Relaxed crystal structures

Sr3Sn5 (Cmcm), relaxed in PBE:
{"group": "Cmcm", "cell": {"a": 10.79, "b": 8.658, "c": 10.999}, "sites": [["Sr", "4c", 0, 0.1454, 0.25], ["Sr", "8e", 0.2967, 0, 0], ["Sn", "4c", 0, 0.5426, 0.25], ["Sn", "8f", 0, 0.1892, 0.5535], ["Sn", "8g", 0.2007, 0.791, 0.25]]}

Ca2Sn (Fm-3m), relaxed in PBE:
{"group": "Fm-3m", "cell": {"a": 7.57}, "sites": [["Ca", "8c", 0.25, 0.25, 0.25], ["Sn", "4a", 0, 0, 0]]}

SrZnSn (P63/mmc), relaxed in PBE:
{"group": "P6_3/mmc", "cell": {"a": 4.659, "c": 9.159}, "sites": [["Sr", "2a", 0, 0, 0], ["Zn", "2c", "1/3", "2/3", 0.25], ["Sn", "2d", "1/3", "2/3", 0.75]]}

CaZnSn (P63mc), relaxed in PBE:
{"group": "P6_3mc", "cell": {"a": 4.694, "c": 7.588}, "sites": [["Ca", "2a", 0, 0, 0.25], ["Zn", "2b", "1/3", "2/3", 0.561], ["Sn", "2b", "1/3", "2/3", 0.9705]]}

SrSn2 (Fd-3m), relaxed in PBE:
{"group": "Fd-3m", "origin": 2, "cell": {"a": 16.538}, "sites": [["Sr", "16c", 0, 0, 0], ["Sn", "32e", 0.1895, 0.1895, 0.1895]]}

Sr5CaSn3 (Imm2), relaxed in PBE:
{"group": "Imm2", "cell": {"a": 5.631, "b": 16.887, "c": 7.962}, "sites": [["Ca", "2b", 0, 0.5, 0.254], ["Sr", "2b", 0, 0.5, 0.753], ["Sr", "4d", 0, 0.1671, 0.2609], ["Sr", "4d", 0, 0.1651, 0.7612], ["Sn", "2a", 0, 0, 1.0016], ["Sn", "4d", 0, 0.3362, 0.0129]]}
